Relaxed crystal structures

FePtSn (Amm2), relaxed in PBE:
{"group": "Amm2", "cell": {"a": 5.384, "b": 3.954, "c": 9.83}, "sites": [["Fe", "4c", 0.2387, 0, 0], ["Pt", "2a", 0, 0, 0.3793], ["Pt", "2b", 0.5, 0, 0.6102], ["Sn", "2a", 0, 0, 0.6824], ["Sn", "2b", 0.5, 0, 0.3113]]}

FePdPt (P4/mmm), relaxed in r2SCAN:
{"group": "P4/mmm", "cell": {"a": 3.867, "c": 11.471}, "sites": [["Fe", "1a", 0, 0, 0], ["Fe", "1c", 0.5, 0.5, 0], ["Pt", "4i", 0, 0.5, 0.1608], ["Fe", "2g", 0, 0, 0.3306], ["Pd", "2h", 0.5, 0.5, 0.3332], ["Pd", "2e", 0, 0.5, 0.5]]}

FePtAu (P4mm), relaxed in r2SCAN:
{"group": "P4mm", "cell": {"a": 2.779, "c": 11.775}, "sites": [["Fe", "1a", 0, 0, 0], ["Pt", "1b", 0.5, 0.5, 0.1542], ["Fe", "1a", 0, 0, 0.3105], ["Pt", "1b", 0.5, 0.5, 0.4598], ["Au", "1a", 0, 0, 0.6439], ["Au", "1b", 0.5, 0.5, 0.8362]]}

FeGeP (Pmn21), relaxed in r2SCAN:
{"group": "Pmn2_1", "cell": {"a": 2.666, "b": 5.434, "c": 5.807}, "sites": [["Fe", "2a", 0, 0.2763, 0], ["P", "2a", 0, 0.4307, 0.369], ["Ge", "2a", 0, 0.0747, 0.6183]]}

FePtAu (P4mm), relaxed in r2SCAN:
{"group": "P4mm", "cell": {"a": 2.773, "c": 35.385}, "sites": [["Fe", "1a", 0, 0, 0], ["Pt", "1b", 0.5, 0.5, 0.0514], ["Fe", "1a", 0, 0, 0.1032], ["Pt", "1b", 0.5, 0.5, 0.1551], ["Fe", "1a", 0, 0, 0.2068], ["Pt", "1b", 0.5, 0.5, 0.2586], ["Fe", "1a", 0, 0, 0.3104], ["Pt", "1b", 0.5, 0.5, 0.3621], ["Fe", "1a", 0, 0, 0.4138], ["Pt", "1b", 0.5, 0.5, 0.4654], ["Fe", "1a", 0, 0, 0.5174], ["Pt", "1b", 0.5, 0.5, 0.5672], ["Au", "1a", 0, 0, 0.6285], ["Au", "1b", 0.5, 0.5, 0.6913], ["Au", "1a", 0, 0, 0.7544], ["Au", "1b", 0.5, 0.5, 0.8176], ["Au", "1a", 0, 0, 0.881], ["Au", "1b", 0.5, 0.5, 0.9454]]}

FeCuP (P4/nmm), relaxed in r2SCAN:
{"group": "P4/nmm", "origin": 1, "cell": {"a": 3.607, "c": 5.548}, "sites": [["Fe", "2a", 0, 0, 0], ["P", "2c", 0, 0.5, 0.2409], ["Cu", "2c", 0, 0.5, 0.6484]]}
